Relaxed structures from a DFT study of Al substituting for Ni at the asymmetric 52.2° grain boundary (3 -4 0)/(2 -11 10) (Σ75) in CsCl-type NiAl

They can include metastable forms and reference structures, such as a clean host or a free molecule. Learned potentials proposed many of the starting structures, and made any amorphous part.

A form of the boundary (Al163Ni147), relaxed in r2SCAN:
310
Lattice="8.5913 0 -0.007 -2.8638 14.3188 0.0055 -1.3073 -1.7546 30.8036" pbc="T T T"
Al 0 0 0
Al 2.853 0.009 -0.005
Al 2.849 14.316 0.004
Ni -1.427 12.331 0.225
Ni 1.436 12.305 0.207
Ni 4.298 12.309 0.221
Al 0.004 10.31 0.546
Al 2.873 10.303 0.558
Al 5.724 10.308 0.553
Ni -1.44 8.302 0.884
Ni 1.424 8.303 0.876
Ni 4.304 8.289 0.885
Al -0.02 6.295 1.133
Al 2.855 6.299 1.127
Al 5.732 6.295 1.137
Ni 4.269 4.308 1.412
Ni 7.182 4.281 1.437
Ni 1.414 4.301 1.476
Al -0.005 2.288 1.773
Al 2.867 2.298 1.761
Al 5.733 2.296 1.772
Ni 1.453 0.285 2.028
Ni 7.158 0.289 2.029
Ni 4.3 0.301 2.064
Al 0.023 12.596 2.224
Al 2.86 12.594 2.219
Al 5.747 12.6 2.227
Ni -1.403 10.592 2.53
Ni 1.421 10.577 2.587
Ni 4.286 10.598 2.551
Al -0.03 8.597 2.863
Al 2.863 8.601 2.86
Al 5.723 8.592 2.885
Ni 1.402 6.622 3.093
Ni 4.275 6.569 3.134
Ni -1.45 6.583 3.171
Al 5.715 4.574 3.362
Al 0.019 4.581 3.501
Al 2.797 4.599 3.466
Ni 1.449 2.537 3.757
Ni 4.282 2.605 3.775
Ni 7.174 2.59 3.832
Al 0.047 0.584 4.041
Al 2.9 0.586 4.097
Al 5.721 0.608 4.062
Ni -1.357 12.876 4.209
Ni 1.447 12.904 4.204
Ni 4.307 12.912 4.168
Al 5.753 10.886 4.459
Al 0.056 10.877 4.608
Al 2.835 10.875 4.567
Ni 1.37 8.844 4.857
Ni -1.407 8.909 4.944
Ni 4.263 8.939 4.903
Al -0.055 6.881 5.117
Al 2.828 6.936 5.091
Al 5.673 6.947 5.174
Ni 4.309 4.888 5.295
Ni 7.013 4.887 5.352
Al 0.001 2.84 5.832
Al 5.708 2.847 5.833
Al 2.914 2.897 5.773
Ni 7.191 0.796 6.044
Ni 1.538 0.957 6.146
Al 2.932 13.065 6.12
Al -2.791 13.194 6.13
Al 0.043 13.09 6.244
Ni 4.396 0.786 6.364
Ni -1.487 11.123 6.4
Ni 4.407 11.177 6.4
Al 2.766 9.169 6.865
Al 5.654 9.225 6.917
Al 2.609 5.274 7.021
Al -0.062 5.176 7.115
Ni 1.26 7.251 7.075
Ni -1.563 7.175 7.244
Ni 4.189 7.285 7.176
Al -0.125 9.273 7.202
Al 5.507 5.171 7.309
Ni 1.533 3.2 7.745
Ni 0.496 11.531 8.086
Ni 4.39 13.176 8.118
Al 6.251 1.37 8.15
Al 0.323 0.756 8.321
Al 2.974 11.25 8.316
Ni 2.569 -0.116 8.366
Al -1.814 12.346 8.41
Al 1.915 13.546 8.428
Al 3.67 1.974 8.462
Al -0.589 3.236 8.966
Ni 5.576 3.609 9.107
Ni 0.957 5.246 9.2
Al 2.405 7.195 9.234
Al 3.246 4.375 9.279
Al -1.51 5.752 9.336
Ni 4.706 6.306 9.379
Ni -0.056 7.765 9.369
Al 6.119 8.343 9.444
Ni 3.786 9.204 9.417
Al 1.246 9.812 9.666
Ni -1.163 10.441 9.797
Al 5.039 11.268 9.98
Al 0.249 12.523 10.223
Al 6.957 -0.465 10.357
Ni 4.466 0.323 10.465
Al 2.081 0.821 10.534
Ni -0.211 1.575 10.757
Al 6.04 2.158 10.877
Ni 3.689 2.771 10.94
Al 1.291 3.523 10.941
Ni -1.098 4.148 11.142
Al 5.108 4.817 11.22
Ni 2.707 5.567 11.249
Al 0.34 6.212 11.315
Ni 6.528 6.827 11.405
Al 4.152 7.56 11.414
Ni 1.758 8.234 11.469
Al -0.643 8.837 11.587
Ni 5.572 9.557 11.618
Al 3.156 10.237 11.723
Ni 0.735 10.855 11.958
Al -1.64 11.564 11.992
Ni 4.566 12.221 12.203
Al 2.194 12.868 12.181
Al 0.305 -0.128 12.43
Ni -0.177 13.525 12.395
Ni 6.523 0.518 12.551
Al 4.11 1.206 12.723
Ni 1.735 1.892 12.722
Al -0.656 2.562 12.926
Ni 5.531 3.22 13.032
Al 3.149 3.913 13.056
Ni 0.774 4.584 13.134
Al -1.619 5.239 13.26
Ni 4.563 5.932 13.321
Al 2.2 6.604 13.388
Ni -0.198 7.251 13.461
Al 6.014 7.923 13.536
Ni 3.632 8.605 13.602
Al 1.258 9.233 13.727
Ni -1.126 9.91 13.785
Al 5.075 10.568 13.913
Ni 2.687 11.237 13.997
Al 0.297 11.908 14.165
Ni -2.093 12.586 14.218
Ni 4.604 -0.421 14.432
Al 4.108 13.254 14.373
Al 2.195 0.286 14.57
Ni -0.197 0.941 14.671
Al 6.004 1.595 14.791
Ni 3.595 2.304 14.864
Al 1.23 2.949 14.967
Ni -1.177 3.609 15.085
Al 5.048 4.291 15.167
Ni 2.671 4.966 15.226
Al 0.287 5.602 15.32
Ni 6.493 6.285 15.395
Al 4.108 6.969 15.483
Ni 1.724 7.605 15.577
Al -0.653 8.28 15.636
Ni 5.573 8.962 15.717
Al 3.165 9.622 15.836
Ni 0.8 10.267 15.939
Al -1.608 10.976 16.012
Ni 4.592 11.63 16.132
Al 2.201 12.285 16.233
Al 0.288 -0.683 16.43
Ni -0.209 12.991 16.371
Ni 6.489 -0.015 16.585
Al 4.098 0.663 16.638
Ni 1.709 1.334 16.806
Al -0.68 2.003 16.89
Ni 5.521 2.661 17.018
Al 3.138 3.338 17.076
Ni 0.763 3.966 17.201
Al -1.619 4.648 17.267
Ni 4.593 5.32 17.342
Al 2.196 5.967 17.415
Ni -0.167 6.639 17.482
Al 6.014 7.332 17.543
Ni 3.621 7.987 17.669
Al 1.246 8.658 17.747
Ni -1.136 9.351 17.771
Al 5.051 10.009 17.877
Ni 2.66 10.679 18.081
Al 0.285 11.365 18.08
Ni -2.128 12.053 18.252
Ni 4.573 -0.955 18.408
Al 4.091 12.699 18.373
Al 2.201 -0.297 18.622
Ni -0.171 0.35 18.599
Al 6.035 1.007 18.811
Ni 3.66 1.716 18.845
Al 1.239 2.334 19.079
Ni -1.177 3.014 19.185
Al 5.038 3.734 19.216
Ni 2.637 4.337 19.334
Al 0.243 5.011 19.389
Ni -2.133 5.744 19.398
Al 4.056 6.359 19.488
Ni 1.688 7.004 19.554
Al -0.713 7.754 19.583
Ni 5.494 8.423 19.661
Al 3.104 9.048 19.862
Ni 0.706 9.8 19.863
Al -1.645 10.413 19.926
Ni 4.607 10.995 20.046
Al 2.315 11.75 20.269
Ni -0.071 12.248 20.338
Al -2.562 13.036 20.446
Al 4.147 0.047 20.58
Al -0.644 1.303 20.823
Ni 5.558 2.13 21.006
Al 3.15 2.759 21.137
Ni 0.61 3.367 21.386
Al -1.724 4.228 21.359
Ni 4.451 4.806 21.434
Ni -0.31 6.265 21.424
Al 5.906 6.819 21.467
Al 1.15 8.196 21.524
Al 1.99 5.376 21.569
Ni 3.438 7.325 21.603
Ni -1.181 8.962 21.696
Al 4.984 9.335 21.837
Al 0.725 10.597 22.341
Al 2.48 -0.975 22.375
Al 6.209 0.225 22.393
Ni 1.827 12.687 22.437
Al 1.421 1.321 22.487
Al 4.072 11.815 22.481
Ni 0.005 -0.605 22.685
Ni 3.899 1.04 22.717
Al -1.856 11.201 22.653
Ni 2.863 9.371 23.058
Al -1.111 7.4 23.494
Al 4.521 3.298 23.601
Ni 0.206 5.286 23.627
Ni 5.958 5.396 23.559
Ni 3.135 5.32 23.728
Al 4.457 7.395 23.688
Al 1.787 7.297 23.782
Al -1.259 3.346 23.886
Al 1.629 3.402 23.938
Ni -0.011 1.394 24.402
Ni 5.882 1.448 24.403
Ni 0 11.785 24.439
Al 4.352 -0.519 24.559
Al 7.186 -0.623 24.673
Al 1.464 -0.494 24.683
Ni 2.857 11.614 24.657
Ni -2.795 11.775 24.759
Al -1.313 9.724 24.97
Al 1.481 9.674 25.03
Al 4.395 9.731 24.971
Ni -2.618 7.683 25.451
Ni 0.086 7.682 25.508
Al -1.278 5.624 25.629
Al 1.568 5.635 25.712
Al 4.45 5.69 25.686
Ni 0.132 3.632 25.9
Ni 3.025 3.727 25.946
Ni 5.802 3.662 25.859
Al 1.56 1.696 26.236
Al 4.339 1.694 26.195
Al -1.358 1.685 26.344
Ni 0.089 -0.341 26.635
Ni 2.948 -0.333 26.599
Ni 5.752 -0.305 26.594
Al -1.326 11.963 26.741
Al 1.495 11.985 26.705
Al 4.349 11.987 26.762
Ni -2.779 9.981 26.971
Ni 0.113 9.966 27.028
Ni 2.946 10.034 27.046
Al 1.598 7.972 27.337
Al 4.377 7.99 27.302
Al -1.32 7.997 27.441
Ni 5.845 5.988 27.632
Ni 2.993 5.949 27.71
Ni 0.12 6.002 27.669
Al -1.327 3.979 27.918
Al 1.533 3.97 27.943
Al 4.425 3.974 27.94
Ni 2.975 1.994 28.216
Ni 0.11 1.973 28.252
Ni 5.798 1.979 28.273
Al -1.352 -0.029 28.576
Al 1.535 -0.023 28.584
Al 4.372 -0.025 28.579
Ni 0.095 12.27 28.739
Ni -2.763 12.282 28.774
Ni 2.942 12.286 28.775
Al -1.337 10.275 29.031
Al 1.529 10.273 29.042
Al 4.4 10.283 29.03
Ni 2.982 8.27 29.327
Ni -2.787 8.29 29.366
Ni 0.126 8.263 29.391
Al -1.337 6.276 29.666
Al 1.54 6.272 29.676
Al 4.415 6.276 29.67
Ni 0.091 4.282 29.918
Ni 2.971 4.268 29.927
Ni 5.835 4.269 29.919
Al -1.328 2.263 30.25
Al 1.523 2.267 30.245
Al 4.391 2.261 30.257
Ni 5.822 0.24 30.577
Ni 0.098 0.262 30.581
Ni 2.959 0.266 30.596

A form of the boundary (Al159Ni143), relaxed in r2SCAN:
302
Lattice="8.5913 0 0 -2.8638 14.3188 0.0048 3.2907 -3.8665 30.0837" pbc="T T T"
Al 0 0 0
Al 0 14.317 0.005
Ni -1.432 12.313 0.249
Ni 1.434 12.315 0.22
Ni 4.293 12.311 0.225
Al 0.005 10.313 0.624
Al 2.877 10.315 0.622
Al 5.718 10.313 0.634
Ni -1.417 8.3 0.945
Ni 4.295 8.32 0.943
Ni 1.436 8.331 0.957
Al 0.019 6.289 1.077
Al 2.866 6.294 1.079
Al 5.732 6.294 1.083
Ni 7.18 4.287 1.348
Ni 1.432 4.28 1.412
Ni 4.277 4.296 1.372
Al -0.022 2.29 1.732
Al 2.861 2.293 1.752
Al 5.717 2.301 1.753
Ni 1.413 0.286 2.012
Ni 4.297 0.276 2.017
Ni 7.115 0.297 2.032
Al -0.009 12.593 2.23
Al 2.856 12.583 2.218
Al 5.692 12.592 2.245
Ni -1.421 10.61 2.651
Ni 1.446 10.589 2.652
Ni 4.291 10.588 2.693
Al 2.869 8.61 2.949
Al 5.781 8.609 2.928
Al 0.018 8.607 2.978
Ni 7.222 6.541 3.056
Ni 1.457 6.604 3.07
Ni 4.299 6.601 3.063
Al 5.725 4.577 3.301
Al 0.071 4.568 3.419
Al 2.845 4.577 3.426
Ni 1.379 2.539 3.741
Ni 4.26 2.636 3.814
Ni 7.168 2.608 3.783
Al 2.856 0.618 3.993
Al 8.503 0.595 3.993
Al 5.67 0.635 4.059
Ni 1.421 12.877 4.15
Ni -1.472 12.896 4.174
Ni 4.199 12.895 4.202
Al 0.056 10.914 4.649
Al 2.86 10.86 4.721
Al 5.713 10.857 4.688
Ni 4.348 8.808 4.942
Al 2.923 6.76 5.049
Al 5.816 6.886 5.003
Al 0.009 6.798 5.101
Ni -1.309 8.972 5.077
Ni 7.129 4.804 5.188
Ni 1.509 8.783 5.156
Ni 4.409 4.882 5.298
Al 2.744 2.915 5.763
Al 5.673 2.945 5.808
Ni 1.305 0.924 5.92
Al 8.465 2.905 6.005
Ni 4.197 1.037 6.107
Al 5.649 13.22 6.076
Al -0.121 13.333 6.073
Ni 6.997 0.873 6.156
Al 2.663 13.171 6.153
Ni -1.377 11.179 6.599
Ni 0.567 5.122 6.848
Ni 4.422 6.865 7.01
Al 3.269 9.267 7.028
Al 6.881 5.834 7.19
Al 1.597 7.247 7.24
Al 6.107 8.71 7.193
Al 0.577 9.771 7.243
Al 2.95 4.988 7.263
Al 5.074 11.153 7.815
Ni 2.638 11.536 7.945
Al 2.335 0.839 8.138
Al 6.994 -0.655 8.245
Ni 4.571 -0.172 8.215
Ni 8.495 1.308 8.229
Al 0.288 12.189 8.207
Ni 6.626 13.127 8.162
Al 6.042 1.927 8.304
Ni 3.775 2.867 8.253
Al 1.121 3.433 8.506
Al 5.009 4.846 8.871
Al 0.195 6.037 9.078
Ni 6.277 6.888 9.146
Al 3.889 7.43 9.23
Ni 1.577 8.225 9.344
Al -0.763 8.735 9.454
Ni 5.487 9.406 9.578
Al 3.146 10.085 9.724
Ni 0.776 10.63 9.82
Al 6.947 11.402 9.863
Ni 4.589 12.055 10.017
Ni 2.634 -0.835 10.14
Al 2.181 12.724 10.083
Al 8.852 -0.17 10.219
Ni 6.445 0.485 10.281
Al 4.059 1.155 10.27
Ni 1.652 1.878 10.329
Al 7.858 2.49 10.411
Ni 5.47 3.127 10.544
Al 3.08 3.854 10.576
Ni 0.684 4.452 10.859
Al 6.885 5.132 10.886
Ni 4.524 5.838 11.059
Al 2.114 6.461 11.08
Ni -0.272 7.083 11.229
Al 5.956 7.814 11.383
Ni 3.571 8.443 11.436
Al 1.185 9.09 11.607
Ni 7.426 9.802 11.636
Al 5.026 10.454 11.778
Ni 2.618 11.12 11.879
Al 0.234 11.823 11.926
Ni 6.432 12.505 12.023
Al 6.898 -1.154 12.121
Ni 4.484 -0.463 12.177
Al 2.114 0.221 12.261
Ni 8.298 0.875 12.349
Al 5.922 1.533 12.433
Ni 3.543 2.222 12.457
Al 1.169 2.843 12.618
Ni 7.376 3.508 12.666
Al 4.988 4.181 12.803
Ni 2.605 4.842 12.865
Al 0.216 5.504 13.046
Ni 6.418 6.172 13.133
Al 4.04 6.84 13.259
Ni 1.673 7.479 13.341
Al 7.867 8.169 13.443
Ni 5.483 8.84 13.565
Al 3.094 9.494 13.654
Ni 0.703 10.191 13.735
Al 6.909 10.852 13.822
Ni 4.511 11.516 13.925
Al 2.121 12.209 14.006
Ni 2.584 -1.435 14.09
Al 8.792 -0.769 14.181
Ni 6.398 -0.096 14.271
Al 4.016 0.588 14.34
Ni 1.625 1.241 14.449
Al 7.838 1.915 14.542
Ni 5.468 2.592 14.621
Al 3.072 3.243 14.711
Ni 0.695 3.9 14.846
Al 6.896 4.574 14.936
Ni 4.509 5.231 15.042
Al 2.122 5.888 15.149
Ni 8.323 6.563 15.239
Al 5.946 7.22 15.374
Ni 3.55 7.871 15.464
Al 1.18 8.548 15.543
Ni 7.393 9.221 15.636
Al 5.002 9.875 15.745
Ni 2.62 10.558 15.814
Al 0.226 11.231 15.904
Ni 6.434 11.898 15.995
Al 6.897 -1.747 16.079
Ni 4.507 -1.054 16.16
Al 2.109 -0.39 16.263
Ni 8.315 0.272 16.35
Al 5.924 0.969 16.431
Ni 3.535 1.622 16.52
Al 1.151 2.294 16.641
Ni 7.346 2.983 16.744
Al 4.978 3.622 16.826
Ni 2.6 4.291 16.952
Al 8.802 4.958 17.039
Ni 6.413 5.621 17.22
Al 4.03 6.282 17.282
Ni 1.642 6.955 17.419
Al 7.849 7.619 17.467
Ni 5.475 8.24 17.628
Al 3.096 8.93 17.652
Ni 0.72 9.588 17.736
Al 6.904 10.242 17.824
Ni 4.534 10.926 17.908
Al 2.12 11.617 17.964
Ni 2.587 -2.043 18.062
Al 8.784 -1.361 18.159
Ni 6.4 -0.657 18.206
Al 3.992 0.009 18.307
Ni 1.592 0.66 18.449
Al 7.833 1.372 18.478
Ni 5.447 2.02 18.649
Al 3.062 2.648 18.702
Ni 9.29 3.379 18.856
Al 6.905 4.002 19.005
Ni 4.494 4.625 19.026
Al 2.133 5.331 19.199
Ni 8.334 6.01 19.225
Al 5.938 6.609 19.509
Ni 3.548 7.335 19.541
Al 1.161 7.972 19.674
Ni 7.366 8.585 19.756
Al 4.959 9.308 19.815
Ni 2.573 9.977 19.804
Al 0.167 10.632 19.866
Ni 6.384 11.297 19.945
Al 6.837 -2.262 20.002
Ni 4.429 -1.593 20.068
Al 2.071 -0.939 20.222
Ni 8.242 -0.168 20.265
Al 5.872 0.377 20.36
Ni 3.531 1.056 20.507
Al 9.781 1.728 20.631
Ni 7.441 2.237 20.741
Al 5.129 3.032 20.855
Ni 2.741 3.574 20.939
Al 8.823 4.425 21.007
Al 4.009 5.616 21.214
Al 7.897 7.029 21.579
Ni 5.243 7.596 21.832
Al 2.976 8.536 21.781
Al 2.024 11.117 21.84
Ni 2.392 -2.665 21.922
Al 8.73 -1.726 21.878
Ni 0.523 9.154 21.856
Al 6.683 9.623 21.947
Ni 4.447 10.634 21.87
Ni 6.38 -1.073 22.14
Al 3.944 -0.691 22.27
Al 8.441 0.692 22.842
Al 7.421 3.215 22.844
Al 6.068 5.474 22.822
Al 2.911 1.752 22.892
Al 2.137 4.629 22.895
Al 5.749 1.195 23.057
Ni 4.596 3.597 23.075
Ni 8.451 5.34 23.237
Ni 10.395 -0.717 23.486
Al 6.355 -2.709 23.932
Ni 2.021 9.589 23.929
Al 9.139 -2.871 24.012
Al 3.369 -2.758 24.009
Ni 4.821 9.426 23.978
Al 0.553 7.557 24.08
Ni 7.714 9.538 24.165
Al 3.345 7.517 24.277
Al 6.274 7.547 24.322
Ni 4.609 5.58 24.787
Ni 7.509 1.68 24.929
Ni 1.889 5.659 24.897
Ni 10.327 1.491 25.008
Al 6.095 3.702 25.036
Al 9.009 3.664 24.984
Ni 4.67 1.654 25.142
Al 3.202 3.576 25.082
Al 8.962 -0.452 25.436
Al 3.305 -0.394 25.397
Al 6.158 -0.398 25.364
Ni 4.819 -2.432 25.883
Ni 7.597 -2.414 25.935
Ni 10.49 -2.434 25.911
Al 3.348 9.828 26.026
Al 6.162 9.844 26.092
Al 0.515 9.868 26.092
Ni 4.758 7.827 26.271
Ni 1.85 7.855 26.302
Ni 7.639 7.923 26.344
Al 6.173 5.885 26.659
Al 8.947 5.894 26.666
Al 3.293 5.885 26.784
Ni 1.796 3.921 27.029
Ni 4.719 3.862 27.022
Ni 7.561 3.859 27.014
Al 6.149 1.853 27.136
Al 9 1.855 27.107
Al 3.237 1.854 27.157
Ni 4.727 -0.126 27.392
Ni 7.572 -0.127 27.433
Ni 10.439 -0.147 27.434
Al 3.326 -2.13 27.84
Al 6.162 -2.121 27.867
Al 9.028 -2.131 27.855
Ni 1.903 10.166 28.053
Ni 4.721 10.187 28.068
Ni 7.605 10.176 28.073
Al 3.301 8.161 28.332
Al 6.157 8.169 28.333
Al 9.04 8.173 28.353
Ni 1.838 6.175 28.737
Ni 4.741 6.166 28.713
Ni 7.586 6.183 28.673
Al 3.286 4.169 29.002
Al 6.152 4.168 29.006
Al 8.999 4.173 29.008
Ni 4.723 2.142 29.142
Ni 7.582 2.131 29.128
Ni 10.435 2.162 29.14
Al 3.3 0.15 29.451
Al 6.141 0.147 29.463
Al 9.013 0.149 29.461
Ni 10.451 -1.85 29.836
Ni 7.584 -1.852 29.865
Ni 4.725 -1.849 29.86
Al 9.019 -3.855 30.08

A form of the boundary (Al161Ni145), relaxed in r2SCAN:
306
Lattice="8.5913 0 -0.0093 -2.8638 14.3188 0.0006 2.7536 -4.1303 30.2396" pbc="T T T"
Al 0 0 0
Al 2.863 0.003 0.008
Al 2.832 14.31 -0.006
Ni -1.432 12.315 0.227
Ni 1.418 12.312 0.213
Ni 4.293 12.316 0.24
Al -0.009 10.315 0.629
Al 2.856 10.307 0.609
Al 5.727 10.32 0.623
Ni -1.421 8.309 0.937
Ni 4.3 8.324 0.931
Ni 1.417 8.314 0.975
Al 0.015 6.286 1.091
Al 2.871 6.299 1.088
Al 5.739 6.299 1.072
Ni 1.424 4.285 1.386
Ni 4.339 4.302 1.365
Ni 7.158 4.295 1.381
Al -0.006 2.292 1.735
Al 2.876 2.297 1.755
Al 5.714 2.299 1.763
Ni 1.422 0.3 2.024
Ni 4.291 0.269 2.017
Ni 7.123 0.287 2.027
Al -0.027 12.596 2.234
Al 2.84 12.578 2.208
Al 5.708 12.593 2.248
Ni 1.424 10.587 2.645
Ni -1.423 10.614 2.654
Ni 4.278 10.59 2.656
Al 2.861 8.597 2.929
Al 5.773 8.631 2.925
Al 0.001 8.605 2.995
Ni 1.413 6.578 3.116
Ni 4.366 6.606 3.051
Ni 7.187 6.589 3.052
Al 2.944 4.574 3.296
Al -0.024 4.565 3.41
Al 5.8 4.594 3.433
Ni 1.394 2.579 3.758
Ni 7.148 2.557 3.753
Ni 4.33 2.629 3.865
Al 2.862 0.62 4.007
Al 5.667 0.603 4.044
Al 8.516 0.587 3.992
Ni -1.473 12.902 4.218
Ni 1.409 12.863 4.152
Ni 4.192 12.879 4.179
Al 5.689 10.858 4.649
Al 0.026 10.906 4.666
Al 2.84 10.851 4.676
Ni 4.339 8.843 4.942
Al 2.94 6.845 5.014
Al 5.786 6.923 5.031
Al -0.042 6.7 5.134
Ni 1.45 8.798 5.105
Ni -1.314 8.948 5.145
Ni 1.638 4.831 5.165
Ni 4.342 4.901 5.315
Al 2.819 2.797 5.812
Al -0.038 3.022 5.802
Al 5.749 3.003 5.84
Ni 1.275 0.868 5.944
Ni 6.982 0.906 6.127
Ni 4.28 0.99 6.146
Al 2.682 13.132 6.142
Al 5.572 13.196 6.097
Al -0.067 13.285 6.104
Ni -1.512 11.241 6.562
Al 6.45 5.425 7.022
Ni 4.255 6.833 7.034
Al 3.112 9.243 6.974
Ni 0.254 5.109 7.071
Al 5.856 8.77 7.174
Al 0.336 9.618 7.23
Al 2.818 4.869 7.304
Al 1.577 7.109 7.289
Ni -0.793 7.446 7.332
Al 4.909 11.119 7.845
Ni 7.208 3.323 7.891
Ni 2.458 11.43 7.942
Al 8.437 1.216 8.005
Al 2.374 0.706 8.127
Ni 4.409 -0.449 8.208
Al 5.538 1.72 8.344
Al 0.023 12.03 8.25
Ni 6.407 13.125 8.252
Al 6.766 -0.811 8.365
Ni 3.305 2.845 8.595
Al 0.954 3.547 8.728
Al 4.894 4.596 8.92
Ni 5.978 6.781 9.128
Al -0.182 5.969 9.172
Al 3.606 7.285 9.265
Ni 1.251 8.073 9.429
Al -1.079 8.65 9.486
Ni 5.173 9.316 9.609
Al 2.831 9.937 9.735
Ni 0.483 10.507 9.901
Al 6.676 11.295 9.942
Ni 4.31 11.885 10.11
Ni 2.396 -0.973 10.19
Al 1.909 12.551 10.151
Al 8.563 -0.338 10.348
Ni 1.401 1.713 10.279
Ni 6.116 0.298 10.406
Al 3.783 1.011 10.398
Al 7.561 2.369 10.445
Ni 5.191 2.973 10.662
Al 2.809 3.727 10.781
Ni 0.392 4.366 10.991
Al 6.601 5.019 10.994
Ni 4.266 5.704 11.102
Al 1.838 6.337 11.153
Ni -0.558 6.977 11.318
Al 5.674 7.685 11.407
Ni 3.309 8.315 11.474
Al 0.909 8.953 11.678
Ni 7.141 9.657 11.711
Al 4.748 10.304 11.851
Ni 2.348 10.959 11.934
Al -0.04 11.68 12.003
Ni 6.155 12.341 12.125
Al 6.622 -1.306 12.212
Ni 4.218 -0.603 12.245
Al 1.84 0.08 12.321
Ni 8.02 0.752 12.409
Al 5.652 1.392 12.533
Ni 3.271 2.077 12.62
Al 0.894 2.698 12.664
Ni 7.103 3.375 12.733
Al 4.713 4.057 12.893
Ni 2.313 4.72 12.989
Al -0.073 5.389 13.148
Ni 6.138 6.061 13.199
Al 3.76 6.707 13.313
Ni 1.393 7.346 13.431
Al 7.59 8.043 13.532
Ni 5.211 8.699 13.625
Al 2.819 9.346 13.719
Ni 0.433 10.047 13.814
Al 6.635 10.712 13.914
Ni 4.228 11.372 14.002
Ni 2.319 -1.566 14.14
Al 1.84 12.064 14.077
Al 8.514 -0.909 14.261
Ni 6.109 -0.245 14.366
Al 3.734 0.439 14.433
Ni 1.348 1.105 14.5
Al 7.552 1.772 14.613
Ni 5.172 2.449 14.709
Al 2.786 3.107 14.813
Ni 0.415 3.753 14.901
Al 6.611 4.43 14.997
Ni 4.224 5.092 15.121
Al 1.837 5.753 15.245
Ni 8.033 6.431 15.341
Al 5.662 7.076 15.429
Ni 3.277 7.735 15.533
Al 0.897 8.411 15.629
Ni 7.101 9.078 15.742
Al 4.715 9.745 15.809
Ni 2.34 10.428 15.876
Al -0.065 11.092 15.98
Ni 6.129 11.75 16.102
Al 6.608 -1.88 16.165
Ni 4.221 -1.189 16.239
Al 1.814 -0.528 16.327
Ni 8.016 0.136 16.428
Al 5.63 0.837 16.523
Ni 3.238 1.484 16.617
Al 0.859 2.14 16.71
Ni 7.056 2.837 16.811
Al 4.688 3.476 16.929
Ni 2.311 4.122 17.043
Al 8.522 4.794 17.094
Ni 6.136 5.463 17.252
Al 3.736 6.126 17.349
Ni 1.346 6.808 17.509
Al 7.555 7.485 17.578
Ni 5.177 8.106 17.622
Al 2.796 8.791 17.709
Ni 0.428 9.431 17.833
Al 6.609 10.103 17.921
Ni 4.231 10.786 17.997
Al 1.827 11.489 18.03
Ni 2.294 -2.158 18.117
Al 8.489 -1.497 18.239
Ni 6.101 -0.776 18.308
Al 3.7 -0.121 18.391
Ni 1.307 0.526 18.531
Al 7.54 1.23 18.564
Ni 5.14 1.868 18.768
Al 2.775 2.498 18.835
Ni 9.006 3.206 18.924
Al 6.611 3.847 19.088
Ni 4.183 4.479 19.14
Al 1.848 5.164 19.248
Ni 8.056 5.817 19.251
Al 5.64 6.457 19.461
Ni 3.257 7.21 19.58
Al 0.888 7.814 19.797
Al 4.666 9.172 19.843
Ni 2.333 9.885 19.836
Al -0.114 10.521 19.894
Ni 7.048 8.47 19.963
Al 6.539 -2.368 20.091
Ni 4.139 -1.702 20.132
Ni 6.052 11.157 20.052
Al 1.772 -1.111 20.3
Ni 7.966 -0.324 20.341
Al 5.618 0.247 20.507
Ni 3.276 0.867 20.633
Al 9.527 1.533 20.755
Ni 7.197 2.11 20.813
Al 4.842 2.898 20.977
Ni 2.471 3.402 21.113
Al 8.63 4.215 21.07
Al 3.554 5.588 21.321
Al 7.495 6.636 21.514
Ni 5.143 7.339 21.647
Al 2.91 8.463 21.898
Al 1.682 10.995 21.877
Ni 2.041 -2.942 21.99
Al 8.425 -1.847 21.992
Ni 4.04 10.632 22.034
Al 6.074 9.477 22.115
Al 0.012 8.968 22.236
Ni 5.99 -1.247 22.299
Al 3.539 -0.936 22.396
Ni 1.241 6.86 22.351
Ni 9.242 2.738 22.91
Al 5.631 5.314 22.938
Al 8.112 0.565 23.012
Al 6.872 3.075 22.953
Al 2.592 1.413 23.068
Ni 4.193 3.35 23.208
Al 1.999 4.758 23.22
Ni 8.194 5.074 23.17
Al 5.337 0.941 23.267
Ni 9.96 -1.058 23.68
Al 8.516 -3.102 24.138
Al 2.876 -3.013 24.145
Al 5.767 -2.949 24.1
Ni 4.169 9.193 24.096
Ni 1.467 9.277 24.115
Ni 7.174 9.315 24.298
Al 2.699 7.18 24.402
Al 8.487 7.161 24.44
Al 5.629 7.386 24.43
Ni 4.107 5.282 24.927
Ni 9.763 1.235 25.097
Ni 6.998 1.385 25.137
Al 8.491 3.483 25.108
Ni 6.81 5.352 25.077
Al 2.662 3.26 25.211
Al 5.508 3.338 25.228
Ni 4.11 1.34 25.3
Al 2.759 -0.675 25.593
Al 5.609 -0.668 25.565
Al 8.423 -0.723 25.576
Ni 9.922 -2.719 26.024
Ni 4.256 -2.695 26.063
Ni 7.04 -2.68 26.09
Al -0.068 9.596 26.25
Al 2.782 9.58 26.198
Al 5.587 9.564 26.235
Ni 4.119 7.554 26.377
Ni 1.3 7.627 26.489
Ni 7.054 7.604 26.484
Al 2.648 5.589 26.809
Al 8.473 5.618 26.832
Al 5.505 5.609 26.946
Ni 7.036 3.605 27.125
Al 8.448 1.578 27.247
Ni 1.262 3.594 27.19
Ni 4.083 3.577 27.191
Al 2.675 1.552 27.317
Al 5.587 1.586 27.313
Ni 4.17 -0.406 27.586
Ni 7.025 -0.404 27.597
Ni 9.871 -0.43 27.588
Al 2.74 -2.41 27.994
Al 5.608 -2.394 28.034
Al 8.475 -2.413 28.008
Ni 1.325 9.896 28.215
Ni 4.158 9.914 28.225
Ni 7.026 9.883 28.217
Al 2.734 7.884 28.479
Al 5.572 7.886 28.486
Al 8.455 7.891 28.507
Ni 1.29 5.888 28.86
Ni 4.109 5.882 28.877
Ni 7.025 5.898 28.855
Al 2.71 3.884 29.17
Al 5.578 3.884 29.154
Al 8.434 3.897 29.151
Ni 4.149 1.859 29.31
Ni 7.032 1.869 29.266
Ni 9.87 1.874 29.305
Al 2.722 -0.136 29.619
Al 5.592 -0.124 29.633
Al 8.458 -0.132 29.613
Ni 4.156 -2.133 30.002
Ni 7.03 -2.129 30.029
Ni 9.881 -2.132 30.015
